Relaxed structures: Ca6AlFeO2

In Ca6AlFeO2, every Fe atom was replaced by Ga or Sn. Each began in the structure of Ca6AlFeO2, and the atoms and the lattice relaxed within its symmetry.

Ca6AlGaO2 (Fm-3m), relaxed in PBEsol (Quantum ESPRESSO):
{"group": "Fm-3m", "cell": {"a": 9.517}, "sites": [["Al", "4b", 0, 0, 0.5], ["Ca", "24d", 0, 0.25, 0.25], ["Ga", "4a", 0, 0, 0], ["O", "8c", 0.25, 0.25, 0.25]]}

Ca6AlSnO2 (Fm-3m), relaxed in PBEsol (Quantum ESPRESSO):
{"group": "Fm-3m", "cell": {"a": 9.551}, "sites": [["Al", "4b", 0, 0, 0.5], ["Ca", "24d", 0, 0.25, 0.25], ["O", "8c", 0.25, 0.25, 0.25], ["Sn", "4a", 0, 0, 0]]}
